Relaxed surfaces of Cs2Ti9Pb5Bi6 (Fmmm)

Miller indices refer to the conventional cell with roughly a = 5.8 Å, b = 10.1 Å, c = 40.6 Å. A slab's termination, or an adsorbate's site, needn't be the most stable one. Unless it was free, the lattice is the bulk crystal's, which may come from another functional.

A (021) slab (30 Bi, 10 Cs, 25 Pb and 45 Ti atoms, net moment 6.7 μB), relaxed in r2SCAN+rVV10 with the first 44 atoms held:
110
Lattice="5.8529 0 0 2.9264 40.4096 0 0 0 30.022" pbc="T T F"
Bi 2.926 27.466 12.54
Pb 0 0 12.602
Ti 2.926 0 12.602
Ti 1.463 20.205 12.602
Ti 4.39 20.205 12.602
Bi 5.853 12.944 12.664
Pb 2.926 22.708 13.128
Ti 1.463 15.384 13.207
Ti 4.39 15.384 13.207
Ti 5.853 35.597 13.206
Bi 2.926 35.755 13.186
Bi 2.926 7.365 13.365
Pb 2.926 17.909 13.731
Cs 2.926 31.651 13.702
Pb 2.926 2.609 13.971
Cs 5.853 29.277 14
Bi 2.926 13.154 14.337
Ti 1.463 5.134 14.495
Ti 4.39 5.134 14.495
Bi 5.853 25.173 14.515
Ti 2.926 25.331 14.496
Pb 5.853 38.22 14.574
Bi 5.853 7.575 15.038
Ti 1.463 0.314 15.1
Ti 4.39 0.314 15.1
Ti 2.926 20.519 15.1
Pb 5.853 20.519 15.1
Bi 5.853 33.462 15.162
Pb 5.853 2.817 15.626
Ti 2.926 15.706 15.705
Bi 5.853 15.864 15.685
Ti 4.39 35.903 15.706
Ti 7.316 35.903 15.706
Bi 2.926 27.883 15.863
Cs 5.853 11.76 16.2
Pb 2.926 38.428 16.229
Cs 2.926 9.386 16.498
Pb 2.926 23.128 16.47
Bi 2.926 33.672 16.836
Bi 2.926 5.282 17.014
Ti 5.853 5.44 16.994
Ti 4.39 25.653 16.993
Ti 7.316 25.653 16.993
Pb 2.926 18.329 17.072
Bi 5.853 6.553 8.237
Cs 5.853 31.513 8.176
Bi 5.853 35.31 8.172
Ti 2.926 35.117 8.429
Cs 2.926 28.238 8.764
Pb 5.853 1.974 9.178
Bi 2.926 24.449 9.55
Ti 1.421 4.465 9.592
Ti 4.432 4.465 9.592
Pb 2.926 37.701 9.586
Bi 2.926 6.924 9.656
Ti 5.853 24.711 9.719
Bi 2.926 32.808 10.009
Pb 2.926 19.919 10.12
Ti 4.393 40.103 10.18
Ti 7.313 40.103 10.18
Ti 5.853 19.922 10.287
Pb 2.926 2.19 10.655
Cs 2.926 11.532 10.659
Bi 2.926 15.365 10.661
Ti 4.398 35.281 10.693
Ti 7.308 35.281 10.693
Bi 5.853 27.284 10.751
Ti 5.853 15.134 10.929
Pb 5.853 37.796 11.23
Pb 5.853 22.48 11.437
Cs 5.853 8.692 11.479
Bi 5.853 33.01 11.766
Ti 2.926 4.856 11.995
Pb 5.853 17.721 12.024
Ti 4.386 25.029 11.988
Ti 7.32 25.029 11.988
Bi 5.853 4.689 12.059
Pb 2.926 0.612 17.564
Ti 5.853 0.621 17.612
Ti 4.401 20.82 17.607
Ti 7.305 20.82 17.607
Bi 5.853 28.155 17.692
Bi 2.926 13.621 18.079
Ti 1.401 16.071 18.148
Ti 4.452 16.071 18.148
Pb 5.853 23.311 18.145
Bi 5.853 36.329 18.131
Ti 2.926 36.179 18.195
Bi 5.853 8.04 18.726
Cs 5.853 32.28 18.696
Pb 5.853 18.514 18.816
Pb 5.853 3.214 18.969
Ti 5.853 25.883 19.278
Ti 1.5 5.677 19.435
Ti 4.353 5.677 19.435
Bi 5.853 13.953 19.482
Bi 2.926 25.646 19.493
Pb 2.926 38.825 19.553
Cs 2.926 29.471 19.796
Ti 5.853 21.11 19.908
Ti 1.473 0.907 20.01
Ti 4.38 0.907 20.01
Pb 2.926 21.22 20.067
Bi 2.926 8.048 20.184
Pb 2.926 3.362 20.448
Bi 2.926 34.08 20.499
Ti 4.432 36.54 20.599
Ti 7.274 36.54 20.599
Pb 5.853 39.035 21.012
Bi 5.853 34.442 21.937

A (021) slab (30 Bi, 10 Cs, 25 Pb and 45 Ti atoms, net moment 6.1 μB), relaxed in r2SCAN+rVV10 with the first 49 atoms held:
110
Lattice="5.8529 0 0 2.9264 40.4096 0 0 0 30.6066" pbc="T T F"
Pb 2.926 22.708 12.95
Ti 1.463 15.384 13.029
Ti 4.39 15.384 13.029
Ti 5.853 35.597 13.028
Bi 2.926 35.755 13.008
Bi 2.926 7.365 13.186
Cs 2.926 31.651 13.524
Pb 2.926 17.909 13.552
Pb 2.926 2.609 13.793
Cs 5.853 29.277 13.822
Bi 2.926 13.154 14.159
Ti 1.463 5.134 14.316
Ti 4.39 5.134 14.316
Bi 5.853 25.173 14.337
Ti 2.926 25.331 14.317
Pb 5.853 38.22 14.396
Ti 1.463 0.314 14.922
Ti 4.39 0.314 14.922
Bi 5.853 7.575 14.86
Ti 2.926 20.519 14.922
Pb 5.853 20.519 14.922
Bi 5.853 33.462 14.984
Pb 5.853 2.817 15.448
Ti 2.926 15.706 15.526
Bi 5.853 15.864 15.507
Ti 4.39 35.903 15.527
Ti 7.316 35.903 15.527
Bi 2.926 27.883 15.685
Cs 5.853 11.76 16.022
Pb 2.926 38.428 16.051
Cs 2.926 9.386 16.32
Pb 2.926 23.128 16.291
Bi 2.926 33.672 16.657
Bi 2.926 5.282 16.836
Ti 5.853 5.44 16.816
Ti 4.39 25.653 16.815
Ti 7.316 25.653 16.815
Pb 2.926 18.329 16.894
Pb 2.926 0.628 17.42
Ti 5.853 0.628 17.42
Ti 4.39 20.832 17.42
Ti 7.316 20.832 17.42
Bi 5.853 28.093 17.358
Bi 2.926 13.571 17.482
Pb 5.853 23.336 17.946
Ti 1.463 16.012 18.026
Ti 4.39 16.012 18.026
Ti 2.926 36.225 18.025
Bi 5.853 36.382 18.005
Bi 5.853 6.597 8.08
Pb 5.853 2.002 9.012
Ti 1.42 4.499 9.424
Ti 4.433 4.499 9.424
Bi 2.926 6.959 9.516
Pb 2.926 37.679 9.576
Bi 2.926 32.99 9.83
Ti 4.381 40.132 10.01
Ti 7.325 40.132 10.01
Cs 2.926 11.577 10.219
Pb 2.926 2.213 10.467
Bi 2.926 15.402 10.529
Bi 5.853 27.091 10.581
Ti 4.351 35.36 10.587
Ti 7.355 35.36 10.587
Ti 5.853 15.217 10.765
Pb 5.853 37.823 11.054
Cs 5.853 8.757 11.323
Bi 5.853 32.997 11.288
Pb 5.853 22.478 11.476
Ti 2.926 4.859 11.825
Bi 5.853 4.708 11.893
Pb 5.853 17.805 11.923
Ti 4.433 24.974 11.884
Ti 7.273 24.974 11.884
Bi 2.926 27.431 11.986
Bi 5.853 12.905 12.31
Ti 2.926 0.008 12.411
Pb 5.853 0.016 12.458
Ti 1.465 20.207 12.496
Ti 4.388 20.207 12.496
Bi 5.853 8.037 18.243
Pb 5.853 18.569 18.604
Cs 5.853 32.389 18.567
Pb 5.853 3.231 18.783
Ti 5.853 25.911 19.101
Ti 1.45 5.773 19.324
Ti 4.403 5.773 19.324
Bi 5.853 13.754 19.271
Bi 2.926 25.699 19.32
Cs 2.926 29.545 19.327
Pb 2.926 38.875 19.392
Ti 5.853 21.146 19.727
Ti 1.477 0.942 19.922
Ti 4.376 0.942 19.922
Pb 2.926 21.137 19.902
Bi 2.926 8.267 19.993
Ti 5.853 16.328 20.3
Bi 2.926 34.155 20.387
Pb 2.926 3.429 20.48
Bi 2.926 16.577 20.463
Ti 4.433 36.611 20.457
Ti 7.273 36.611 20.457
Pb 5.853 39.043 21.116
Cs 2.926 12.792 21.255
Ti 2.926 5.999 21.607
Bi 5.853 5.754 21.843
Cs 5.853 9.551 21.833
Bi 5.853 34.511 21.808
Ti 2.926 1.221 22.233
Pb 5.853 1.328 22.389
